Relaxed crystal structures

NaCuCdSe2 (P3m1), relaxed in r2SCAN:
{"group": "P3m1", "cell": {"a": 4.152, "c": 7.621}, "sites": [["Na", "1a", 0, 0, 0], ["Se", "1b", "1/3", "2/3", 0.2561], ["Se", "1c", "2/3", "1/3", 0.7586], ["Cd", "1b", "1/3", "2/3", 0.6033], ["Cu", "1c", "2/3", "1/3", 0.2738]]}

K2Cu3CdSe4 (P42/mcm), relaxed in r2SCAN:
{"group": "P4_2/mcm", "cell": {"a": 5.721, "c": 14.083}, "sites": [["K", "4j", 0.2457, 0.2457, 0.5], ["Cd", "2b", 0, 0, 0.25], ["Cu", "2d", 0.5, 0.5, 0.25], ["Cu", "4e", 0, 0.5, 0.25], ["Se", "8o", 0.2653, 0.2653, 0.1407]]}

Cs2Cu3CdSe4 (P42/mcm), relaxed in r2SCAN:
{"group": "P4_2/mcm", "cell": {"a": 5.87, "c": 14.928}, "sites": [["Cs", "4j", 0.2453, 0.2453, 0.5], ["Cd", "2b", 0, 0, 0.25], ["Cu", "2d", 0.5, 0.5, 0.25], ["Cu", "4e", 0, 0.5, 0.25], ["Se", "8o", 0.2649, 0.2649, 0.1512]]}

Cs2Cu3CdSe4 (P-4m2), relaxed in r2SCAN:
{"group": "P-4m2", "cell": {"a": 4.171, "c": 14.805}, "sites": [["Cu", "1a", 0, 0, 0], ["Cu", "1b", 0.5, 0.5, 0], ["Cu", "1c", 0.5, 0.5, 0.5], ["Cd", "1d", 0, 0, 0.5], ["Se", "2g", 0, 0.5, 0.09], ["Se", "2g", 0, 0.5, 0.3917], ["Cs", "2g", 0, 0.5, 0.7595]]}

Cu2CdSe6 (Pnnm), relaxed in r2SCAN:
{"group": "Pnnm", "cell": {"a": 5.117, "b": 6.468, "c": 11.67}, "sites": [["Cd", "2a", 0, 0, 0], ["Cu", "4e", 0, 0, 0.3322], ["Se", "4g", 0.2037, 0.4134, 0], ["Se", "8h", 0.1754, 0.3831, 0.3177]]}

Cu2CdSe6 (P21/c), relaxed in r2SCAN:
{"group": "P2_1/c", "cell": {"a": 9.637, "b": 6.326, "c": 6.421, "beta": 104.18}, "sites": [["Cd", "2a", 0, 0, 0], ["Cu", "4e", 0.3415, 0.0045, 0.6295], ["Se", "4e", 0.0892, 0.5902, 0.9364], ["Se", "4e", 0.2847, 0.3875, 0.487], ["Se", "4e", 0.4022, 0.6183, 0.7597]]}

Cu2CdSe6 (P1), no spin, relaxed in r2SCAN:
{"group": "P1", "cell": {"a": 9.766, "b": 6.302, "c": 6.365, "alpha": 89.97, "beta": 104.07, "gamma": 89.94}, "sites": [["Cd", "1a", 0, 0, 0], ["Cu", "1a", -0.0036, 0.5062, 0.5053], ["Cd", "1a", 0.3411, 0.0139, 0.6303], ["Cu", "1a", 0.3432, 0.5081, 0.1336], ["Cu", "1a", 0.6758, 0.5067, 0.881], ["Cu", "1a", 0.6743, 0.0065, 0.3806], ["Se", "1a", 0.0808, 0.5864, 0.911], ["Se", "1a", 0.9238, 0.124, 0.5576], ["Se", "1a", 0.928, 0.4185, 0.0951], ["Se", "1a", 0.0693, 0.8781, 0.437], ["Se", "1a", 0.265, 0.4272, 0.4767], ["Se", "1a", 0.7252, 0.8865, 0.0167], ["Se", "1a", 0.7374, 0.6151, 0.5204], ["Se", "1a", 0.2802, 0.1308, 0.0156], ["Se", "1a", 0.4128, 0.5991, 0.7755], ["Se", "1a", 0.6232, 0.1328, 0.746], ["Se", "1a", 0.6045, 0.3922, 0.2534], ["Se", "1a", 0.4189, 0.8821, 0.2507]]}

Cu2CdSe6 (Pmn21), no spin, relaxed in r2SCAN:
{"group": "Pmn2_1", "cell": {"a": 3.928, "b": 19.2, "c": 5.137}, "sites": [["Cd", "2a", 0, 0.0965, 0], ["Cu", "2a", 0, 0.7351, -0.0085], ["Cu", "2a", 0, 0.4211, -0.0096], ["Se", "2a", 0, 0.2327, 0.1927], ["Se", "2a", 0, 0.9498, 0.828], ["Se", "2a", 0, 0.8629, 0.155], ["Se", "2a", 0, 0.6133, 0.8075], ["Se", "2a", 0, 0.5418, 0.1748], ["Se", "2a", 0, 0.2992, 0.8075]]}

CuCdMnSe6 (Pc), relaxed in r2SCAN:
{"group": "Pc", "cell": {"a": 7.878, "b": 8.129, "c": 7.488, "beta": 108.03}, "sites": [["Cd", "2a", 0, 0.3072, 0], ["Cu", "2a", 0.2902, 0.0445, 0.6395], ["Mn", "2a", 0.6861, 1.0165, 0.2288], ["Se", "2a", 0.0454, 0.6022, 0.8534], ["Se", "2a", 1.0437, 0.0764, -0.2355], ["Se", "2a", 0.3362, 0.2895, 0.4985], ["Se", "2a", 0.6512, 0.7948, 0.448], ["Se", "2a", 0.4069, 0.7797, 0.709], ["Se", "2a", 0.7821, 0.1904, 0.5316]]}
